Relaxed crystal structures

Sc4As2S3 (I4/mmm), relaxed in r2SCAN+rVV10:
{"group": "I4/mmm", "cell": {"a": 3.781, "c": 26.295}, "sites": [["Sc", "4e", 0, 0, 0.0885], ["Sc", "4e", 0, 0, 0.3026], ["As", "4e", 0, 0, 0.197], ["S", "2a", 0, 0, 0], ["S", "4e", 0, 0, 0.4013]]}

Sc4As2S3 (Immm), relaxed in r2SCAN+rVV10:
{"group": "Immm", "cell": {"a": 3.75, "b": 5.298, "c": 18.908}, "sites": [["Sc", "4i", 0, 0, 0.406], ["Sc", "4i", 0, 0, 0.195], ["As", "4j", 0.5, 0, 0.3028], ["S", "4j", 0.5, 0, 0.1042], ["S", "2d", 0.5, 0, 0.5]]}

Sc4As2S3 (C2/m), relaxed in r2SCAN+rVV10:
{"group": "C2/m", "cell": {"a": 6.53, "b": 11.31, "c": 30.533, "beta": 94.09}, "sites": [["Sc", "2a", 0, 0, 0], ["S", "4i", 0.3389, 0, 0.0497], ["S", "8j", 0.3554, 0.3388, 0.0497], ["Sc", "4i", 0.6971, 0, 0.0954], ["Sc", "8j", 0.6991, 0.3327, 0.0954], ["As", "4i", 0.0497, 0, 0.1491], ["As", "8j", 0.0497, 0.3333, 0.1491], ["Sc", "4i", 0.4023, 0, 0.2027], ["Sc", "8j", 0.4003, 0.3327, 0.2027], ["S", "4i", 0.7605, 0, 0.2485], ["S", "8j", 0.744, 0.3388, 0.2485], ["Sc", "4i", 0.0994, 0, 0.298], ["S", "4i", 0.438, 0, 0.3479], ["S", "8j", 0.455, 0.3391, 0.3479], ["Sc", "4i", 0.7948, 0, 0.3934], ["Sc", "8j", 0.7992, 0.3319, 0.3934], ["As", "4i", 0.1496, 0, 0.4474], ["As", "8j", 0.1489, 0.3331, 0.4472], ["Sc", "2d", 0, 0.5, 0.5], ["Sc", "4h", 0, 0.1655, 0.5]]}

Sc4As2S3 (R-3m), relaxed in r2SCAN+rVV10:
{"group": "R-3m", "cell": {"a": 3.801, "c": 45.78}, "sites": [["S", "3a", 0, 0, 0], ["Sc", "6c", 0, 0, 0.2977], ["As", "6c", 0, 0, 0.4006], ["Sc", "6c", 0, 0, 0.1071], ["S", "6c", 0, 0, 0.2009]]}

Sc7As3S6 (P-31m), relaxed in r2SCAN+rVV10:
{"group": "P-31m", "cell": {"a": 6.507, "c": 9.106}, "sites": [["Sc", "1a", 0, 0, 0], ["S", "6k", 0.3228, 0, 0.1665], ["Sc", "6k", 0.6653, 0, 0.3199], ["As", "1b", 0, 0, 0.5], ["As", "2d", "1/3", "2/3", 0.5]]}

Sc4As2S3 (Cm), relaxed in r2SCAN+rVV10:
{"group": "Cm", "cell": {"a": 12.618, "b": 3.769, "c": 9.331, "beta": 121.16}, "sites": [["Sc", "2a", 0.4, 0, 0.6], ["Sc", "2a", 0.7869, 0, 0.181], ["Sc", "2a", 0.2055, 0, 0.7988], ["Sc", "2a", 0.5947, 0, 0.3843], ["S", "2a", 0.1957, 0, 0.292], ["S", "2a", 0.6077, 0, 0.8833], ["S", "2a", 0.3854, 0, 0.1048], ["As", "2a", -0.0037, 0, 0.4877], ["As", "2a", 0.8027, 0, 0.6954]]}

Sc4As2S3 (P-1), relaxed in r2SCAN+rVV10:
{"group": "P-1", "cell": {"a": 6.516, "b": 9.907, "c": 7.599, "alpha": 55.21, "beta": 107.29, "gamma": 109.21}, "sites": [["Sc", "2i", 0.892, 0.2838, -0.003], ["Sc", "1e", 0.5, 0.5, 0], ["Sc", "2i", 0.3003, 0.0971, 0.5061], ["Sc", "2i", 0.8975, 0.2947, 0.5098], ["Sc", "1h", 0.5, 0.5, 0.5], ["S", "2i", 0.3966, 0.7947, 0.2639], ["S", "2i", -0.0031, -0.0017, 0.2706], ["S", "2i", 0.6029, 0.1972, 0.26], ["As", "2i", 0.1958, 0.4012, 0.2439], ["As", "2i", 0.7998, 0.6083, 0.2408]]}

Sc4As2S3 (P21/m), relaxed in r2SCAN+rVV10:
{"group": "P2_1/m", "cell": {"a": 9.207, "b": 3.775, "c": 11.326, "beta": 105.54}, "sites": [["Sc", "2e", 0.7554, 0.25, 0.239], ["Sc", "2e", 0.5557, 0.25, 0.6549], ["Sc", "2e", 0.3248, 0.25, 0.047], ["Sc", "2e", 0.1489, 0.25, 0.4414], ["S", "2e", 0.8425, 0.25, 0.0514], ["S", "2e", 0.0516, 0.25, 0.6426], ["S", "2e", 0.2574, 0.25, 0.257], ["As", "2e", 0.6552, 0.25, 0.4499], ["As", "2e", 0.4516, 0.25, 0.8528]]}

Sc4As2S3 (C2), relaxed in r2SCAN+rVV10:
{"group": "C2", "cell": {"a": 7.525, "b": 10.696, "c": 37.425, "beta": 90.13}, "sites": [["Sc", "4c", 0.25, 0.2505, 0.0018], ["S", "4c", 0.26, 0.0004, 0], ["Sc", "4c", 0.0007, 0.5004, 0.0484], ["S", "4c", -0.0089, 0.2588, 0.0469], ["S", "4c", 0.01, 0.7421, 0.0469], ["Sc", "4c", 0.251, 0.7504, 0.097], ["S", "4c", 0.2606, -0.0079, 0.0985], ["S", "4c", 0.2417, 0.5087, 0.0985], ["Sc", "4c", 0.0018, 0.0008, 0.1436], ["Sc", "4c", 0.0016, 0.5003, 0.1472], ["S", "4c", -0.0087, 0.2504, 0.1454], ["S", "4c", 0.0114, 0.7504, 0.1453], ["Sc", "4c", 0.2511, 0.7505, 0.1938], ["S", "4c", 0.2429, -0.008, 0.1926], ["S", "4c", 0.2615, 0.5084, 0.1921], ["Sc", "4c", -0.0006, -0.0003, 0.2419], ["S", "4c", -0.0063, 0.2395, 0.2436], ["S", "4c", 0.0073, 0.7602, 0.2433], ["Sc", "4c", 0.2508, 0.25, 0.289], ["Sc", "4c", 0.2502, 0.7487, 0.291], ["S", "4c", 0.2429, 0.0006, 0.2932], ["As", "4c", 0.2437, 0.4981, 0.2911], ["Sc", "4c", -0.0017, -0.0007, 0.3427], ["Sc", "4c", -0.0022, 0.4993, 0.3421], ["As", "4c", 0.0011, 0.2499, 0.3429], ["As", "4c", -0.0027, 0.7487, 0.3429], ["Sc", "4c", 0.2492, 0.2494, 0.3954], ["Sc", "4c", 0.2492, 0.7491, 0.3951], ["As", "4c", 0.249, -0.0008, 0.3951], ["As", "4c", 0.2479, 0.4993, 0.3952], ["Sc", "4c", -0.001, -0.0007, 0.4475], ["Sc", "4c", -0.0003, 0.4993, 0.4476], ["As", "4c", -0.0008, 0.2493, 0.4476], ["As", "4c", -0.0001, 0.7493, 0.4476], ["Sc", "4c", 0.25, 0.2493, 0.4999], ["As", "4c", 0.2498, -0.0007, 0.5]]}

Sc4As2S3 (C2), relaxed in r2SCAN+rVV10:
{"group": "C2", "cell": {"a": 6.521, "b": 11.3, "c": 30.57, "beta": 94.08}, "sites": [["Sc", "2a", 0, 0.3347, 0], ["S", "4c", 0.3388, 0.3329, 0.0501], ["S", "4c", 0.3558, 0.6722, 0.0501], ["S", "4c", 0.3553, 0.9937, 0.0492], ["Sc", "4c", 0.7001, 0.0004, 0.0964], ["Sc", "4c", 0.6975, 0.3326, 0.0964], ["Sc", "4c", 0.6984, 0.6665, 0.0964], ["S", "4c", 0.0585, -0.0001, 0.1427], ["S", "4c", 0.0418, 0.3393, 0.1436], ["S", "4c", 0.0416, 0.6609, 0.1427], ["Sc", "4c", 0.3981, -0.0009, 0.1926], ["S", "4c", 0.7361, 0.0001, 0.2425], ["S", "4c", 0.7526, 0.3389, 0.2425], ["S", "4c", 0.753, 0.6608, 0.2424], ["Sc", "4c", 0.093, 0, 0.288], ["Sc", "4c", 0.0973, 0.3317, 0.288], ["Sc", "4c", 0.0969, 0.668, 0.288], ["As", "4c", 0.4472, -0.0001, 0.342], ["As", "4c", 0.447, 0.3333, 0.3418], ["As", "4c", 0.447, 0.6667, 0.3418], ["Sc", "4c", 0.7969, 0, 0.3945], ["Sc", "4c", 0.7984, 0.3338, 0.3945], ["Sc", "4c", 0.7985, 0.6661, 0.3944], ["As", "4c", 0.1488, 0, 0.4473], ["As", "4c", 0.1492, 0.3332, 0.4473], ["As", "4c", 0.1491, 0.6668, 0.4473], ["Sc", "2b", 0, 0.5, 0.5], ["Sc", "2b", 0, 0.1666, 0.5], ["Sc", "2b", 0, 0.8333, 0.5]]}

Sc4As2S3 (P-1), relaxed in r2SCAN+rVV10:
{"group": "P-1", "cell": {"a": 6.6, "b": 7.515, "c": 16.373, "alpha": 96.59, "beta": 99.28, "gamma": 106.53}, "sites": [["Sc", "2i", 0.231, 0.2426, 0.2417], ["Sc", "2i", 0.2321, 0.7442, 0.2417], ["Sc", "2i", 0.2436, 0.0469, 0.4464], ["Sc", "2i", 0.2451, 0.5488, 0.4476], ["Sc", "2i", 0.2586, 0.8539, 0.6598], ["Sc", "2i", 0.2611, 0.4518, 0.0464], ["Sc", "2i", 0.261, 0.9518, 0.0463], ["Sc", "2i", 0.2605, 0.3558, 0.6599], ["As", "2i", 0.0002, 0.749, 0.5003], ["As", "2i", 0.0194, 0.0574, 0.7095], ["As", "2i", 0.4961, 0.3486, 0.3966], ["As", "2i", 0.497, 0.848, 0.3964], ["S", "2i", 0.0086, 0.5529, 0.7034], ["S", "2i", 0.0273, 0.1552, 0.0901], ["S", "2i", 0.0281, 0.6538, 0.0905], ["S", "2i", 0.4654, 0.5402, 0.2], ["S", "2i", 0.4658, 0.0427, 0.1999], ["S", "2i", 0.4995, 0.2495, 0.9997]]}
